Relaxed structures: V3WAl2C2

In V3WAl2C2, every Al atom was replaced by Si or Ga. Each began in the structure of V3WAl2C2, and the atoms and the lattice relaxed within its symmetry.

V3WAl2C2 (P3m1), relaxed in MS-PBEl (VASP):
{"group": "P3m1", "cell": {"a": 2.933, "c": 13.183}, "sites": [["Al", "1a", 0, 0, 0.6551], ["Al", "1b", "1/3", "2/3", 0.1626], ["C", "1c", "2/3", "1/3", 0.4085], ["C", "1c", "2/3", "1/3", 0.9187], ["V", "1a", 0, 0, 0.0014], ["V", "1a", 0, 0, 0.324], ["V", "1b", "1/3", "2/3", 0.4929], ["W", "1b", "1/3", "2/3", 0.823]]}

V3WAl2C2 (P3m1), relaxed in r2SCAN+SOC (our DFT code):
{"group": "P3m1", "cell": {"a": 2.92, "c": 13.209}, "sites": [["Al", "1a", 0, 0, 0.6547], ["Al", "1b", "1/3", "2/3", 0.1628], ["C", "1c", "2/3", "1/3", 0.409], ["C", "1c", "2/3", "1/3", 0.9186], ["V", "1a", 0, 0, 0.0008], ["V", "1a", 0, 0, 0.3252], ["V", "1b", "1/3", "2/3", 0.4929], ["W", "1b", "1/3", "2/3", 0.8224]]}

V3WSi2C2 (P3m1), relaxed in PBEsol (our DFT code):
{"group": "P3m1", "cell": {"a": 2.978, "c": 11.947}, "sites": [["C", "1c", "2/3", "1/3", 0.4088], ["C", "1c", "2/3", "1/3", 0.9192], ["Si", "1a", 0, 0, 0.6538], ["Si", "1b", "1/3", "2/3", 0.1629], ["V", "1a", 0, 0, 0.0077], ["V", "1a", 0, 0, 0.3184], ["V", "1b", "1/3", "2/3", 0.4992], ["W", "1b", "1/3", "2/3", 0.8162]]}

V3WSi2C2 (P3m1), relaxed in MS-PBEl (VASP):
{"group": "P3m1", "cell": {"a": 3.007, "c": 11.934}, "sites": [["C", "1c", "2/3", "1/3", 0.4087], ["C", "1c", "2/3", "1/3", 0.9191], ["Si", "1a", 0, 0, 0.6545], ["Si", "1b", "1/3", "2/3", 0.1628], ["V", "1a", 0, 0, 0.0081], ["V", "1a", 0, 0, 0.3165], ["V", "1b", "1/3", "2/3", 0.5004], ["W", "1b", "1/3", "2/3", 0.8159]]}

V3WSi2C2 (P3m1), relaxed in r2SCAN+SOC (our DFT code):
{"group": "P3m1", "cell": {"a": 3.008, "c": 11.87}, "sites": [["C", "1c", "2/3", "1/3", 0.4091], ["C", "1c", "2/3", "1/3", 0.9187], ["Si", "1a", 0, 0, 0.6541], ["Si", "1b", "1/3", "2/3", 0.163], ["V", "1a", 0, 0, 0.0079], ["V", "1a", 0, 0, 0.3176], ["V", "1b", "1/3", "2/3", 0.5009], ["W", "1b", "1/3", "2/3", 0.815]]}

V3WGa2C2 (P3m1), relaxed in PBEsol (our DFT code):
{"group": "P3m1", "cell": {"a": 2.935, "c": 12.824}, "sites": [["C", "1c", "2/3", "1/3", 0.4087], ["C", "1c", "2/3", "1/3", 0.9192], ["Ga", "1a", 0, 0, 0.653], ["Ga", "1b", "1/3", "2/3", 0.1633], ["V", "1a", 0, 0, 0.002], ["V", "1a", 0, 0, 0.3246], ["V", "1b", "1/3", "2/3", 0.493], ["W", "1b", "1/3", "2/3", 0.8224]]}

V3WGa2C2 (P3m1), relaxed in MS-PBEl (VASP):
{"group": "P3m1", "cell": {"a": 2.957, "c": 12.898}, "sites": [["C", "1c", "2/3", "1/3", 0.4098], ["C", "1c", "2/3", "1/3", 0.9178], ["Ga", "1a", 0, 0, 0.6533], ["Ga", "1b", "1/3", "2/3", 0.1631], ["V", "1a", 0, 0, 0.001], ["V", "1a", 0, 0, 0.3253], ["V", "1b", "1/3", "2/3", 0.4946], ["W", "1b", "1/3", "2/3", 0.8213]]}

V3WGa2C2 (P3m1), relaxed in r2SCAN+SOC (our DFT code):
{"group": "P3m1", "cell": {"a": 2.951, "c": 12.873}, "sites": [["C", "1c", "2/3", "1/3", 0.4088], ["C", "1c", "2/3", "1/3", 0.9191], ["Ga", "1a", 0, 0, 0.6534], ["Ga", "1b", "1/3", "2/3", 0.1631], ["V", "1a", 0, 0, 0.0018], ["V", "1a", 0, 0, 0.3246], ["V", "1b", "1/3", "2/3", 0.4932], ["W", "1b", "1/3", "2/3", 0.8221]]}

V3WSi2C2 (P3m1), held on the lattice of V3WAl2C2, relaxed in r2SCAN (our DFT code):
{"group": "P3m1", "cell": {"a": 2.921, "c": 13.207}, "sites": [["C", "1c", "2/3", "1/3", 0.4088], ["C", "1c", "2/3", "1/3", 0.9183], ["Si", "1a", 0, 0, 0.6542], ["Si", "1b", "1/3", "2/3", 0.1627], ["V", "1a", 0, 0, 0.0062], ["V", "1a", 0, 0, 0.3211], ["V", "1b", "1/3", "2/3", 0.4966], ["W", "1b", "1/3", "2/3", 0.8183]]}

V3WSi2C2 (P3m1), held on the lattice of V3WAl2C2, relaxed in PBEsol (our DFT code):
{"group": "P3m1", "cell": {"a": 2.913, "c": 13.129}, "sites": [["C", "1c", "2/3", "1/3", 0.4087], ["C", "1c", "2/3", "1/3", 0.9183], ["Si", "1a", 0, 0, 0.6539], ["Si", "1b", "1/3", "2/3", 0.1628], ["V", "1a", 0, 0, 0.006], ["V", "1a", 0, 0, 0.3215], ["V", "1b", "1/3", "2/3", 0.496], ["W", "1b", "1/3", "2/3", 0.8189]]}

V3WSi2C2 (P3m1), held on the lattice of V3WAl2C2, relaxed in MS-PBEl (VASP):
{"group": "P3m1", "cell": {"a": 2.933, "c": 13.183}, "sites": [["C", "1c", "2/3", "1/3", 0.4088], ["C", "1c", "2/3", "1/3", 0.9179], ["Si", "1a", 0, 0, 0.6545], ["Si", "1b", "1/3", "2/3", 0.1624], ["V", "1a", 0, 0, 0.0064], ["V", "1a", 0, 0, 0.3203], ["V", "1b", "1/3", "2/3", 0.4975], ["W", "1b", "1/3", "2/3", 0.8184]]}

V3WSi2C2 (P3m1), held on the lattice of V3WAl2C2, relaxed in r2SCAN+SOC (our DFT code):
{"group": "P3m1", "cell": {"a": 2.92, "c": 13.209}, "sites": [["C", "1c", "2/3", "1/3", 0.4088], ["C", "1c", "2/3", "1/3", 0.9184], ["Si", "1a", 0, 0, 0.6539], ["Si", "1b", "1/3", "2/3", 0.1629], ["V", "1a", 0, 0, 0.0063], ["V", "1a", 0, 0, 0.3211], ["V", "1b", "1/3", "2/3", 0.4966], ["W", "1b", "1/3", "2/3", 0.8183]]}
